Relaxed point defects in SrPbBr2F2 (P4mm)

Each is one defect in a periodic cell, named by the atoms that it adds and removes. Nearby atoms may have rearranged, and its site needn't be the most stable one. Unless it was free, the lattice is the bulk crystal's, which may come from another functional.

One interstitial Pb atom (Br16F16Pb9Sr8, charge +2), loosely relaxed in r2SCAN:
49
Lattice="0 8.409 -7.5426 8.409 0 -7.5426 -8.409 0 -7.5426" pbc="T T T"
Br 0.002 4.192 -18.655
Br -0.027 8.385 -18.708
Br -2.127 6.279 -16.485
Br 2.088 6.488 -16.452
Sr -0.124 4.317 -15.317
Sr -4.095 8.289 -15.309
Sr -4.14 4.27 -14.983
Sr -0.071 8.34 -14.967
Sr 4.266 8.354 -14.992
F -0.162 2.113 -14.072
F 2.101 4.398 -14.132
F -6.298 8.252 -14.064
F 4.252 6.258 -13.775
F 6.351 8.349 -13.758
F -2.065 4.254 -13.739
F -4.153 6.343 -13.736
F -0.062 6.259 -13.743
F -2.149 8.345 -13.74
F 2.103 8.306 -13.664
Pb 2.139 2.15 -13.558
Pb 6.292 6.291 -12.359
Pb -2.103 2.107 -12.289
Pb -6.302 6.305 -12.293
Pb -2.099 6.301 -12.271
Pb 2.106 6.306 -12.277
Br 4.179 0.028 -11.151
Br 4.092 4.095 -11.213
Br 0.047 4.16 -11.153
Br -4.22 0.003 -11.113
Br -4.222 4.189 -11.099
Pb 2.017 1.992 -10.655
Br -6.309 2.105 -8.881
Br -1.925 2.088 -8.908
Br 6.15 2.115 -8.901
Br 2.115 6.156 -8.899
Br -2.087 6.317 -8.931
Br 2.111 2.114 -7.991
Sr -4.091 4.317 -7.809
Sr -0.092 8.316 -7.758
Sr -0.055 4.266 -7.453
F -4.018 2.104 -6.583
F -2.15 4.252 -6.232
F -0.06 6.35 -6.216
F -0.103 2.104 -6.12
F 4.311 2.101 -6.122
F 2.1 4.311 -6.122
Pb -2.102 2.106 -4.735
Pb 2.096 2.094 -4.705
Br 0.016 0.016 -3.562

One interstitial Pb atom (Br16F16Pb9Sr8, charge +3, atomic moments summing to 0.8 μB), loosely relaxed in r2SCAN:
49
Lattice="0 8.409 -7.5426 8.409 0 -7.5426 -8.409 0 -7.5426" pbc="T T T"
Br 0.014 4.188 -18.661
Br -2.11 6.301 -16.488
Br 2.095 6.448 -16.43
Sr -0.121 4.323 -15.324
Sr -4.088 8.29 -15.32
Sr -4.134 4.275 -15.012
Sr -0.077 8.332 -14.983
Sr 4.27 8.339 -15.002
F -0.164 2.104 -14.069
F 2.1 4.371 -14.09
F -6.306 8.249 -14.066
F -2.062 4.259 -13.726
F -4.149 6.346 -13.726
F -0.065 6.253 -13.718
F 4.272 6.254 -13.736
F -2.155 8.344 -13.717
F 2.101 8.335 -13.693
F 6.356 8.338 -13.736
Pb 2.111 2.117 -13.605
Pb 6.302 6.301 -12.358
Pb -2.151 2.11 -12.309
Pb -6.299 6.257 -12.311
Pb -2.107 6.299 -12.314
Pb 2.097 6.349 -12.288
Br -4.222 0.014 -11.119
Br 0.072 0.069 -11.094
Br 4.104 0.088 -11.086
Br 0.097 4.098 -11.084
Br 4.06 4.062 -11.124
Br -4.226 4.183 -11.106
Pb 2.061 2.047 -10.736
Br -2.098 6.309 -8.96
Br -6.31 2.102 -8.85
Br -1.963 2.093 -8.887
Br 6.174 2.108 -8.895
Br 2.109 6.178 -8.892
Br 2.098 2.099 -8.122
Sr -4.089 4.319 -7.791
Sr -0.11 8.299 -7.78
Sr -0.069 4.269 -7.461
F -4.041 2.102 -6.544
F -0.074 2.101 -6.15
F 4.279 2.103 -6.163
F -2.154 4.271 -6.194
F 2.103 4.277 -6.163
F -0.071 6.354 -6.195
Pb -2.059 2.097 -4.747
Pb 2.099 2.096 -4.717
Br 0.021 0.021 -3.566

One interstitial Pb atom (Br16F16Pb9Sr8, charge +1, atomic moments summing to 0.6 μB), loosely relaxed in r2SCAN:
49
Lattice="0 8.409 -7.5426 8.409 0 -7.5426 -8.409 0 -7.5426" pbc="T T T"
Br -0.423 8.029 -18.948
Br -0.023 4.2 -18.688
Br -4.218 8.387 -18.691
Br 2.028 6.511 -16.513
Br -2.136 6.279 -16.418
Sr -0.067 4.287 -15.275
Sr -4.128 8.346 -15.259
Sr -4.058 4.354 -14.941
Sr -0.032 8.383 -14.933
F 2.096 4.523 -14.096
F -0.077 2.126 -13.929
F 4.17 6.272 -13.917
F -6.287 8.353 -13.913
F 6.292 8.385 -13.862
F -2.001 4.265 -13.692
F -0.04 6.285 -13.727
F -4.147 6.406 -13.684
F -2.126 8.365 -13.719
F 2.129 8.36 -13.723
Pb 2.261 2.296 -13.179
Pb 6.114 6.116 -12.444
Pb -2.088 2.073 -12.341
Pb -6.349 6.315 -12.347
Pb 2.103 6.311 -12.3
Pb -2.066 6.325 -12.223
Br 4.068 4.074 -11.245
Br 4.184 0.073 -11.086
Br 0.113 4.12 -11.096
Br -4.194 4.228 -11.111
Pb 1.474 1.325 -10.46
Br -1.905 2.026 -8.961
Br -6.297 2.112 -8.906
Br 6.242 2.164 -8.87
Br 2.158 6.249 -8.867
Br -2.068 6.324 -8.928
Br 2.339 2.366 -8.103
Sr -4.137 4.269 -7.86
Sr -0.036 8.374 -7.662
Sr -0.009 4.259 -7.555
Sr 4.258 0 -7.547
F -3.917 2.097 -6.531
F -2.141 4.168 -6.372
F -0.021 6.293 -6.31
F -0.051 2.133 -6.176
F 4.357 2.132 -6.109
F 2.126 4.366 -6.104
Pb -2.099 2.107 -4.758
Pb 2.118 2.111 -4.696
Br 0.031 0.031 -3.571

F in place of one Sr atom (Br16F17Pb8Sr7, charge -1), loosely relaxed in r2SCAN:
48
Lattice="0 8.409 -7.5426 8.409 0 -7.5426 -8.409 0 -7.5426" pbc="T T T"
Br -4.319 8.329 -18.557
Br -0.056 4.079 -18.523
Br -0.068 8.372 -18.539
Br 4.2 8.358 -18.544
Br -2.181 6.252 -16.346
Br 2.051 6.261 -16.295
Sr -0.084 4.139 -15.092
Sr -0.088 8.341 -15.108
Sr -4.343 8.355 -15.067
Sr 4.223 8.353 -15.149
Sr 4.26 4.254 -14.756
F 2.021 4.031 -13.825
F 2.047 8.364 -13.795
F -2.194 4.175 -13.706
F -4.249 6.226 -13.688
F -0.129 6.251 -13.737
F -2.173 8.304 -13.718
F -0.093 2.194 -13.637
F 4.138 6.364 -13.63
F 6.116 8.378 -13.6
F -6.227 8.308 -13.539
Pb -2.073 1.988 -12.397
Pb 1.977 1.999 -12.383
Pb -6.473 6.339 -12.331
Pb -2.094 6.349 -12.285
Pb 6.349 6.378 -12.303
Pb 2.07 6.312 -12.04
Br 4.137 4.149 -11.178
Br -4.37 4.137 -11.075
Br -0.018 8.39 -11.106
Br -0.058 4.195 -11.037
Br -5.559 2.71 -9.418
Br -2.143 2.059 -8.755
Br 2.048 2.06 -8.781
Br 6.223 2.103 -8.798
Br 2.079 6.225 -8.809
Br -2.229 6.185 -8.742
F -6.357 1.46 -8.099
Sr -0.069 4.232 -7.606
Sr 4.15 4.18 -7.576
F -4.263 2.032 -6.171
F -0.056 2.06 -6.246
F 4.149 2.064 -6.237
F 2.037 4.157 -6.234
F -2.047 4.135 -6.068
F -0.045 6.114 -6.041
Pb 1.977 2.001 -5.003
Pb -2.155 2.077 -4.527

F in place of one Sr atom (Br16F17Pb8Sr7, charge -3), loosely relaxed in r2SCAN:
48
Lattice="0 8.409 -7.5426 8.409 0 -7.5426 -8.409 0 -7.5426" pbc="T T T"
Br 0.04 4.12 -18.53
Br 2.161 6.342 -16.398
Br -2.058 6.34 -16.325
Sr -4.227 8.407 -15.162
Sr 0.01 4.184 -15.142
Sr 4.451 8.386 -15.049
F 6.35 6.894 -14.644
F -2.11 4.238 -13.77
F 2.122 4.267 -13.787
F -4.179 6.29 -13.789
F 0.063 6.31 -13.816
F 2.182 8.384 -13.79
F 4.063 6.29 -13.71
F -0.055 2.331 -13.581
F -6.097 8.338 -13.631
F -2.38 0.386 -13.233
Pb 2.059 2.069 -12.509
Pb 6.432 6.497 -12.499
Pb -2.057 6.409 -12.375
Pb -6.288 6.34 -12.32
Pb 2.174 6.337 -12.209
Pb -2.012 2.315 -12.135
Br -4.459 4.045 -11.169
Br 4.218 4.195 -11.157
Br -0.037 8.399 -11.209
Br 4.347 0.031 -11.084
Br 0.107 0.076 -11.058
Br 0.276 4.183 -11.059
Br -4.39 0.066 -10.919
Br -2.225 5.778 -9.486
Br -2.06 2.074 -8.852
Br 2.156 2.065 -8.786
Br 6.274 2.179 -8.809
Br 2.178 6.251 -8.803
Br -6.277 2.139 -8.602
Sr 0.076 0.026 -7.556
Sr -4.182 4.241 -7.573
Sr 4.208 4.198 -7.617
Sr -0.013 4.329 -7.645
F -2.082 0.051 -6.293
F -4.083 2.125 -6.259
F -0.032 2.171 -6.299
F -2.081 4.203 -6.273
F 2.106 4.187 -6.281
F 4.139 2.164 -6.239
F 0.154 6.087 -5.994
Pb 2.129 2.12 -4.832
Pb -2.077 2.191 -4.718

F in place of one Sr atom (Br16F17Pb8Sr7, charge -2, atomic moments summing to 0.8 μB), loosely relaxed in r2SCAN:
48
Lattice="0 8.409 -7.5426 8.409 0 -7.5426 -8.409 0 -7.5426" pbc="T T T"
Br -0.143 4.128 -18.557
Br -4.342 8.348 -18.575
Br -0.076 8.366 -18.581
Br 4.259 8.339 -18.51
Br -2.189 6.291 -16.373
Br 2.052 6.32 -16.328
Sr -0.057 4.132 -15.154
Sr 4.223 8.365 -15.153
Sr -4.401 8.387 -15.075
Sr -0.085 8.37 -15.099
Sr 4.244 4.213 -14.855
F -2.158 4.197 -13.773
F 2.019 4.172 -13.793
F -4.17 6.236 -13.763
F -0.086 6.245 -13.803
F -2.188 8.343 -13.766
F 2.061 8.376 -13.803
F 4.112 6.332 -13.688
F -0.199 2.261 -13.618
F 6.095 8.404 -13.596
F -6.111 8.079 -13.384
Pb 1.934 1.909 -12.618
Pb -2.134 6.31 -12.362
Pb 6.334 6.349 -12.356
Pb -2.129 2.008 -12.327
Pb -6.455 6.183 -12.178
Pb 2.045 6.216 -12.128
Br -4.161 4.231 -11.219
Br 4.129 4.154 -11.203
Br 0.015 8.397 -11.133
Br -0.063 4.199 -11.033
Br -5.843 2.698 -9.391
Br -2.159 2.064 -8.793
Br 2.045 2.058 -8.8
Br 6.225 2.121 -8.807
Br 2.089 6.227 -8.813
Br -2.175 6.213 -8.699
Sr -0.049 4.223 -7.592
Sr 4.155 4.178 -7.571
F -6.4 1.546 -7.349
F -0.047 2.073 -6.249
F 4.157 2.061 -6.234
F 2.052 4.172 -6.214
F -4.118 2.037 -6.134
F -2.068 4.145 -6.12
F -0.008 6.086 -6.007
Pb 2.011 1.985 -4.951
Pb -2.202 2.029 -4.569

F in place of one Pb atom (Br16F17Pb7Sr8, charge -1), loosely relaxed in r2SCAN:
48
Lattice="0 8.409 -7.5426 8.409 0 -7.5426 -8.409 0 -7.5426" pbc="T T T"
Br -0.193 8.205 -18.901
Br 0.015 4.223 -18.677
Br -2.049 6.351 -16.373
Br 2.101 6.425 -16.443
Sr 0.049 0.045 -15.073
Sr 0.058 4.215 -15.103
Sr -4.131 4.275 -15.12
F -0.2 2.139 -13.878
F 2.131 4.464 -13.903
F -6.265 8.204 -13.88
F -2.077 4.262 -13.772
F -4.146 6.328 -13.773
F 4.307 6.322 -13.783
F 0.015 6.353 -13.764
Pb -2.057 2.209 -12.384
Pb -6.195 6.352 -12.384
Pb 2.037 6.189 -12.282
Pb 6.16 6.159 -12.269
Pb -2.062 6.344 -12.206
Br 4.217 4.216 -11.223
Br -4.184 0.01 -11.136
Br 4.235 0.039 -11.12
Br -4.168 4.239 -11.085
Br 0.046 4.235 -11.126
F 0.853 0.839 -10.116
Br -6.284 2.12 -8.854
Br -1.982 2.096 -8.902
Br 6.278 2.151 -8.888
Br 2.152 6.273 -8.89
Br -2.056 6.353 -8.839
Br 2.245 2.242 -8.697
Sr -4.188 0.055 -7.56
Sr -4.203 4.202 -7.576
Sr 4.255 0.02 -7.545
Sr 0.059 0.058 -7.53
Sr 0.02 4.254 -7.541
F -3.948 2.128 -6.356
F -2.052 0.014 -6.222
F 6.331 0.027 -6.227
F 2.144 0.052 -6.21
F 0.059 2.143 -6.21
F 4.275 2.164 -6.225
F -2.088 4.306 -6.24
F 2.167 4.27 -6.223
F 0.033 6.33 -6.226
Pb -2.221 2.034 -4.739
Pb 2.099 2.102 -4.742
Br 0.04 0.04 -3.553

F in place of one Pb atom (Br16F17Pb7Sr8, charge -3), relaxed in r2SCAN:
48
Lattice="0 8.409 -7.5426 8.409 0 -7.5426 -8.409 0 -7.5426" pbc="T T T"
Br 4.144 8.348 -18.746
Br 0.031 4.144 -18.608
Br 0.034 8.26 -18.587
Br 2.147 6.357 -16.353
Br -2.055 6.194 -16.307
Sr -4.185 8.365 -15.057
Sr 0.072 8.387 -15.055
Sr -4.109 4.132 -15.008
Sr 4.215 4.227 -15.02
Sr 0.025 4.042 -14.799
Sr 0.044 0.158 -14.736
F -1.525 2.094 -14.471
F 2.146 4.504 -13.84
F -6.224 8.105 -13.816
F -2.053 8.328 -13.776
F -4.14 6.242 -13.718
F 0.008 6.317 -13.703
F 4.248 6.371 -13.741
F -2.088 4.376 -13.558
F 6.309 8.223 -13.562
F 0.485 2.126 -13.245
Pb -1.691 2.12 -12.178
Pb 2.157 6.245 -12.236
Pb -6.226 6.36 -12.213
Pb -2.073 6.356 -12.154
Pb 6.335 6.259 -12.145
Br 4.139 4.222 -11.346
Br -4.15 0.001 -10.984
Br -4.151 4.185 -10.962
Br 0.017 4.356 -10.962
Br 5.928 2.125 -9.371
Br -1.964 2.087 -8.772
Br 2.139 2.097 -8.77
Br 2.191 6.23 -8.806
Br -2.049 6.417 -8.759
Br -6.35 2.085 -8.731
Sr 4.299 0.06 -7.486
Sr 0.08 4.221 -7.521
F -4.009 2.079 -6.39
F 2.167 0.013 -6.176
F 0.104 2.1 -6.198
F 2.174 4.161 -6.17
F -2.037 4.261 -6.245
F 0.014 6.282 -6.161
F 4.185 2.093 -6.135
Pb -2.216 2.105 -4.787
Pb 2.155 2.099 -4.713
Br 0.018 0.05 -3.543

F in place of one Pb atom (Br16F17Pb7Sr8, charge -2, atomic moments summing to 0.8 μB), relaxed in r2SCAN:
48
Lattice="0 8.409 -7.5426 8.409 0 -7.5426 -8.409 0 -7.5426" pbc="T T T"
Br 4.238 8.338 -18.647
Br -4.155 8.365 -18.561
Br 0.011 8.364 -18.592
Br -0.01 4.189 -18.528
Br -2.094 6.246 -16.271
Br 2.135 6.35 -16.311
F -0.456 2.049 -16.142
Sr 0.078 4.108 -14.972
Sr 4.248 4.206 -14.961
Sr -4.158 8.4 -14.993
Sr 0.054 8.39 -15.035
Sr 0.095 0.066 -14.888
Sr -4.247 4.224 -14.864
Sr 4.182 8.394 -14.911
F 2.143 4.416 -13.79
F -6.223 8.195 -13.751
F -2.076 4.139 -13.704
F 0.01 6.299 -13.683
F 4.257 6.318 -13.66
F -2.023 8.375 -13.706
F -0.099 2.12 -13.568
F -4.136 6.308 -13.646
F 2.09 8.404 -13.633
Pb 2.1 6.146 -12.183
Pb -2.043 6.314 -12.151
Pb -1.915 2.113 -12.128
Pb 6.348 6.282 -12.11
Pb -6.27 6.463 -12.137
Br 4.205 4.216 -11.211
Br -4.149 4.247 -11.019
Br 0.004 4.258 -10.966
Br 0.003 8.392 -10.999
Br 5.687 2.165 -9.037
Br -6.04 2.1 -8.768
Br -1.985 2.091 -8.779
Br 2.146 2.102 -8.702
Br 2.156 6.253 -8.744
Br -2.07 6.364 -8.7
Sr 0.051 4.218 -7.477
F -3.921 2.085 -6.277
F 6.322 0.085 -6.155
F -2.021 4.206 -6.152
F 0.027 2.091 -6.136
F 4.175 2.097 -6.063
F 2.08 4.182 -6.063
F -0.001 6.289 -6.106
Pb -2.144 2.093 -4.758
Pb 2.112 2.085 -4.609

Br in place of one Sr atom (Br17F16Pb8Sr7, charge +1), relaxed in r2SCAN:
48
Lattice="0 8.409 -7.5426 8.409 0 -7.5426 -8.409 0 -7.5426" pbc="T T T"
Br -0.029 4.111 -18.531
Br -4.31 8.389 -18.524
Br -0.01 8.406 -18.506
Br -2.149 6.268 -16.312
Br 2.092 6.306 -16.283
Sr -0.022 4.215 -15.05
Sr 4.188 4.2 -15.056
Sr -4.206 8.4 -15.056
Sr -4.218 4.198 -15.025
F 2.106 4.169 -13.767
F -4.258 6.278 -13.756
F -0.021 6.26 -13.769
F 4.236 6.285 -13.773
F -2.161 8.398 -13.774
F -2.144 4.169 -13.747
F -0.035 2.255 -13.562
F -6.168 8.388 -13.567
Pb -2.134 6.29 -12.365
Pb 2.018 2.026 -12.263
Pb 2.109 6.26 -12.344
Pb -6.402 6.38 -12.252
Pb 6.355 6.365 -12.253
Pb -2.043 2.018 -12.246
Br 4.289 0.024 -11.002
Br 4.188 4.204 -10.985
Br 0.019 4.3 -10.995
Br -4.126 4.296 -10.751
Br 2.131 2.139 -8.775
Br -1.854 6.574 -8.771
Br -6.584 1.843 -8.723
Br 6.57 1.812 -8.728
Br -2.112 2.1 -8.746
Br 1.783 6.598 -8.724
Br -0.035 8.396 -8.345
Sr -0.011 0 -7.527
Sr 4.171 0.009 -7.493
Sr -0.003 4.183 -7.503
F 2.132 0.055 -6.215
F -4.254 2.115 -6.23
F 0.039 2.148 -6.218
F 4.242 2.135 -6.194
F -2.134 4.239 -6.234
F 2.122 4.247 -6.203
F 6.134 0.005 -6.018
F -0.008 6.145 -6.025
Pb -2.158 2.124 -4.808
Pb 2.087 2.105 -4.802
Br -0.007 0.014 -3.981

Br in place of one Sr atom (Br17F16Pb8Sr7, charge -1), relaxed in r2SCAN:
48
Lattice="0 8.409 -7.5426 8.409 0 -7.5426 -8.409 0 -7.5426" pbc="T T T"
Br 0 8.407 -18.555
Br 0.021 4.116 -18.533
Br 4.293 8.39 -18.535
Br -2.108 6.297 -16.37
Br 2.094 6.317 -16.295
Sr -4.203 4.203 -15.064
Sr -0.092 4.176 -15.108
Sr -4.23 8.315 -15.108
Sr 4.206 4.204 -15.012
Sr 0.001 8.407 -15.013
F 2.061 4.153 -13.828
F -0.061 6.238 -13.775
F 4.253 6.349 -13.825
F -2.169 8.346 -13.774
F -2.149 4.211 -13.689
F -4.195 6.258 -13.69
F -0.074 2.311 -13.538
F -6.096 8.332 -13.538
Pb 2.019 2.016 -12.386
Pb 6.394 6.39 -12.384
Pb -2.113 6.294 -12.327
Pb -2.069 2.071 -12.223
Pb -6.337 6.336 -12.225
Pb 2.139 6.273 -12.216
Br 0.002 8.407 -11.49
Br 4.205 4.204 -11.36
Br -4.292 0.017 -10.99
Br -0.019 4.291 -10.991
Br -4.204 4.202 -10.794
Br 6.085 2.325 -8.939
Br 2.325 6.085 -8.941
Br -2.092 2.088 -8.753
Br 2.112 2.108 -8.827
Br -6.623 1.785 -8.627
Br -1.796 6.613 -8.632
Br 0 8.401 -8.207
Sr 4.233 0.092 -7.565
Sr 0.093 4.228 -7.566
F -4.253 2.059 -6.285
F -2.058 4.25 -6.285
F 2.172 0.06 -6.231
F 0.065 2.168 -6.232
F 4.197 2.149 -6.146
F 2.151 4.195 -6.148
F 6.097 0.072 -5.994
F 0.076 6.095 -5.996
Pb 2.114 2.113 -4.784
Pb -2.136 2.134 -4.673

Br in place of one Sr atom (Br17F16Pb8Sr7, charge -3), relaxed in r2SCAN:
48
Lattice="0 8.409 -7.5426 8.409 0 -7.5426 -8.409 0 -7.5426" pbc="T T T"
Br 0.152 4.05 -18.458
Br 2.13 6.345 -16.379
Br -2.082 6.372 -16.418
Sr -0.041 4.279 -15.14
Sr -4.205 8.368 -15.077
Sr 4.193 4.177 -15.029
Br 7.609 8.149 -14.695
F 4.263 6.313 -13.857
F -2.143 4.279 -13.752
F -0.026 6.337 -13.767
F -2.08 8.38 -13.764
F 2.207 8.369 -13.819
F 2.081 4.38 -13.735
F -4.153 6.271 -13.725
F -0.109 2.501 -13.547
F -6.053 8.274 -13.544
Pb 2.004 2.049 -12.613
Pb 6.547 6.523 -12.62
Pb -2.1 2.152 -12.272
Pb -6.243 6.274 -12.249
Pb -2.034 6.361 -12.245
Pb 2.227 6.377 -12.156
Br 4.202 4.267 -11.263
Br -0.041 8.399 -11.157
Br 0.071 0.039 -11.071
Br -4.337 4.021 -11.089
Br 4.328 0.046 -11.044
Br 0.104 4.267 -11.044
Br -4.611 0.134 -10.658
Br -2.352 5.92 -9.104
Br -2.076 2.041 -8.856
Br 6.195 2.362 -8.948
Br 2.134 2.063 -8.847
Br 2.149 6.212 -8.772
Br -6.375 2.111 -8.345
Sr 0.03 4.205 -7.685
Sr 4.393 0.021 -7.64
Sr 4.22 4.257 -7.634
Sr 0.038 0.005 -7.529
F -0.017 2.132 -6.286
F 4.209 2.204 -6.325
F 2.197 4.115 -6.272
F -2.045 4.197 -6.297
F -4.056 2.071 -6.191
F 0.253 5.744 -5.892
F 5.357 0.136 -5.438
Pb 2.165 2.099 -4.882
Pb -2.051 2.196 -4.646

Br in place of one Sr atom (Br17F16Pb8Sr7, charge -2, atomic moments summing to 0.8 μB), loosely relaxed in r2SCAN:
48
Lattice="0 8.409 -7.5426 8.409 0 -7.5426 -8.409 0 -7.5426" pbc="T T T"
Br 0.066 4.091 -18.428
Br -2.062 6.362 -16.364
Br 2.118 6.346 -16.336
Sr -4.19 4.236 -15.108
Sr -0.029 4.188 -15.112
Sr -4.235 8.394 -15.114
Sr 4.154 4.165 -14.945
F -0.022 6.332 -13.777
F 4.304 6.364 -13.806
F -2.09 8.4 -13.775
F -2.117 4.271 -13.726
F 2.044 4.3 -13.715
F -4.148 6.307 -13.729
F -0.126 2.286 -13.571
F -6.131 8.296 -13.57
Pb 1.972 1.988 -12.48
Pb -2.051 6.379 -12.375
Pb 6.399 6.408 -12.393
Pb -2.104 2.178 -12.183
Pb -6.255 6.32 -12.184
Pb 2.148 6.344 -12.159
Br 4.242 4.257 -11.275
Br -4.325 4.111 -11.051
Br 0.038 0.047 -11.036
Br 4.307 0.079 -11.011
Br 0.078 4.308 -11.021
Br -4.34 0.068 -10.88
Br -2.506 5.887 -9.191
Br 6.165 2.322 -8.879
Br 2.285 6.186 -8.874
Br -2.076 2.125 -8.797
Br 2.122 2.128 -8.817
Br -6.313 2.114 -8.509
Br -0.809 7.65 -7.878
Sr 4.32 0.063 -7.584
Sr 0.047 4.319 -7.585
Sr 0.042 0.051 -7.53
F -2.057 4.299 -6.254
F 2.177 0.03 -6.238
F -4.114 2.055 -6.167
F 0.016 2.185 -6.238
F 4.175 2.175 -6.205
F 2.158 4.184 -6.21
F 5.906 0.194 -5.755
F 0.178 5.918 -5.773
Pb 2.125 2.136 -4.784
Pb -2.083 2.164 -4.614
Br 0.003 0.016 -3.686

Br in place of one Pb atom (Br17F16Pb7Sr8, charge +1), loosely relaxed in r2SCAN:
48
Lattice="0 8.409 -7.5426 8.409 0 -7.5426 -8.409 0 -7.5426" pbc="T T T"
Br -0.002 4.203 -18.659
Br -4.201 8.402 -18.658
Br -2.1 6.306 -16.496
Br 2.107 6.396 -16.41
Sr 0.035 4.167 -15.131
Sr -4.191 4.216 -15.04
Sr -0.013 8.393 -15.039
Sr 4.221 8.391 -15.021
F -0.236 2.108 -13.867
F 2.096 4.438 -13.868
F -6.3 8.172 -13.868
F -2.077 4.292 -13.72
F -4.113 6.329 -13.72
F -0.087 6.281 -13.72
F 4.265 6.268 -13.7
F -2.126 8.318 -13.721
F 2.099 8.301 -13.691
F 6.344 8.347 -13.698
Pb -2.116 2.104 -12.353
Pb -6.299 6.291 -12.355
Pb -2.102 6.306 -12.356
Pb 2.099 6.318 -12.355
Pb 6.306 6.305 -12.364
Br 2.105 2.098 -11.552
Br 3.92 0.284 -11.156
Br 0.293 3.911 -11.161
Br 0.299 0.294 -11.111
Br 3.911 3.908 -11.113
Br -4.204 4.201 -11.085
Br 0.001 8.407 -11.087
Br -6.307 2.099 -8.869
Br -2.011 2.105 -8.865
Br 6.219 2.095 -8.866
Br 2.097 6.215 -8.864
Br -2.1 6.304 -8.853
Br 2.104 2.1 -8.336
Sr -8.369 0.04 -7.577
Sr -4.24 0.032 -7.587
Sr -4.245 4.162 -7.58
Sr -0.017 4.219 -7.478
F -3.969 2.094 -6.326
F -2.139 4.262 -6.155
F -0.06 6.343 -6.155
F -0.105 2.096 -6.149
F 4.312 2.105 -6.149
F 2.107 4.309 -6.149
Pb -2.088 2.096 -4.811
Pb 2.101 2.099 -4.64

Br in place of one Pb atom (Br17F16Pb7Sr8, charge -1), loosely relaxed in r2SCAN:
48
Lattice="0 8.409 -7.5426 8.409 0 -7.5426 -8.409 0 -7.5426" pbc="T T T"
Br 0.004 4.198 -18.582
Br -0.184 8.224 -18.623
Br 2.122 6.421 -16.417
Br -2.102 6.302 -16.269
Sr 0.028 4.176 -15.066
Sr -4.197 4.21 -15.024
Sr -0.007 8.399 -15.025
F -0.287 2.074 -13.913
F 2.131 4.492 -13.914
F -6.332 8.119 -13.915
F 4.226 6.328 -13.768
F 6.282 8.385 -13.769
F -2.089 4.272 -13.698
F -4.135 6.318 -13.7
F -0.069 6.292 -13.699
F -2.114 8.337 -13.701
F 2.113 8.345 -13.674
Pb -2.105 6.308 -12.352
Pb -2.043 1.985 -12.301
Pb 2.216 6.247 -12.302
Pb -6.419 6.366 -12.301
Pb 6.306 6.303 -12.178
Br 2.121 2.107 -11.75
Br 3.902 0.301 -11.292
Br 0.322 3.883 -11.303
Br -4.216 4.193 -11.073
Br 4.377 4.376 -11.083
Br -4.211 0.004 -11.041
Br -1.986 2.123 -8.872
Br 6.191 2.085 -8.874
Br 2.083 6.188 -8.874
Br -2.1 6.304 -8.9
Br -6.305 2.099 -8.793
Br 2.102 2.101 -8.465
Sr -4.202 4.204 -7.575
Sr -0.001 8.406 -7.572
Sr -4.23 0.025 -7.525
Sr 4.199 0.002 -7.509
Sr 0.005 4.196 -7.503
F -3.915 2.127 -6.372
F -2.08 4.224 -6.223
F -0.023 6.282 -6.225
F -0.062 2.109 -6.13
F 4.268 2.091 -6.132
F 2.093 4.266 -6.131
Pb -2.161 2.212 -4.758
Pb 2.103 2.101 -4.7
Br 0.011 0.011 -3.53

Br in place of one Pb atom (Br17F16Pb7Sr8, charge -3), relaxed in r2SCAN:
48
Lattice="0 8.409 -7.5426 8.409 0 -7.5426 -8.409 0 -7.5426" pbc="T T T"
Br 4.269 8.341 -18.673
Br -0.012 4.194 -18.555
Br -4.172 8.395 -18.63
Br -0.174 7.991 -18.352
Br 2.182 6.426 -16.386
Br -2.226 6.226 -16.274
Sr 0.007 4.279 -15.208
Sr -4.203 8.403 -15.092
Sr 4.181 4.198 -15.007
Sr -4.182 4.146 -14.934
F -0.414 2.11 -14.382
F 2.052 4.58 -13.967
F -6.31 8.022 -14.013
F -0.028 6.352 -13.762
F -2.077 8.398 -13.778
F -2.007 4.279 -13.728
F -4.202 6.288 -13.724
F 4.194 6.346 -13.722
F 6.416 8.345 -13.719
F 2.095 8.392 -13.661
Br 1.603 2.048 -12.272
Pb -2.128 6.303 -12.291
Pb 6.276 6.296 -12.259
Pb -6.287 6.459 -12.253
Pb 2.103 6.19 -12.241
Pb -1.159 2.091 -12.147
Br 4.222 4.236 -11.266
Br -4.183 4.231 -11.064
Br -0.154 4.609 -10.816
Br 6.037 2.122 -8.976
Br 2.189 6.169 -8.861
Br -6.236 2.109 -8.825
Br -2.001 2.111 -8.845
Br 2.097 2.109 -8.683
Br -2.195 6.35 -8.693
Sr 0.021 8.343 -7.648
Sr 0.035 0.034 -7.492
Sr 0.032 4.178 -7.477
Sr 4.237 0.059 -7.4
F -3.936 2.072 -6.366
F -2.069 4.191 -6.218
F -0.008 6.277 -6.202
F 0.004 2.1 -6.13
F 4.115 2.102 -6.118
F 2.097 4.234 -6.106
Pb -2.246 2.086 -4.704
Pb 2.203 2.112 -4.645
Br -0.018 0.008 -3.461
